Relaxed point defects in Nd5Bi4Te (I4/m)

Each is one defect in a periodic cell, named by the atoms that it adds and removes. Nearby atoms may have rearranged, and its site needn't be the most stable one. Unless it was free, the lattice is the bulk crystal's, which may come from another functional.

One Te vacancy (Bi20Nd25Te4), relaxed in r2SCAN+rVV10:
49
Lattice="-10.1901 0 0 0 -10.1901 0 15.2852 15.2852 16.1177" pbc="T T T"
Bi -7.148 -9.169 0.009
Nd -4.062 -8.176 0.003
Bi -1.021 -7.148 0.009
Nd -8.176 -6.128 0.003
Nd -2.014 -4.062 0.003
Bi -9.169 -3.042 0.009
Nd -6.128 -2.014 0.003
Bi -3.042 -1.021 0.009
Nd 0 0 0.006
Bi 2.027 -6.086 3.224
Nd -5.095 -5.095 3.224
Bi -2.027 -4.104 3.224
Nd 1.04 -3.055 3.224
Bi -6.086 -2.027 3.224
Nd -3.055 -1.04 3.224
Nd 3.055 1.04 3.224
Bi -4.104 2.027 3.224
Nd -1.04 3.055 3.224
Nd -2.014 -4.062 6.444
Bi 1.021 -3.042 6.438
Nd 4.062 -2.014 6.444
Bi -3.042 -1.021 6.438
Nd 0 0 6.441
Bi 3.042 1.021 6.438
Nd -4.062 2.014 6.444
Bi -1.021 3.042 6.438
Nd 2.014 4.062 6.444
Te 5.095 5.095 6.452
Te 0 0 9.631
Nd 3.081 1.029 9.671
Bi 6.116 2.046 9.669
Nd 9.161 3.081 9.671
Bi 2.046 4.074 9.669
Nd 5.095 5.095 9.68
Bi 8.144 6.116 9.669
Nd 1.029 7.109 9.671
Bi 4.074 8.144 9.669
Nd 7.109 9.161 9.671
Bi 9.169 3.049 12.896
Nd 12.205 4.066 12.894
Te 5.095 5.095 12.934
Nd 8.176 6.124 12.894
Bi 11.211 7.141 12.896
Nd 4.066 8.176 12.894
Bi 7.141 9.169 12.896
Nd 10.19 10.19 12.885
Bi 3.049 11.211 12.896
Nd 6.124 12.205 12.894
Te 10.19 10.19 16.112
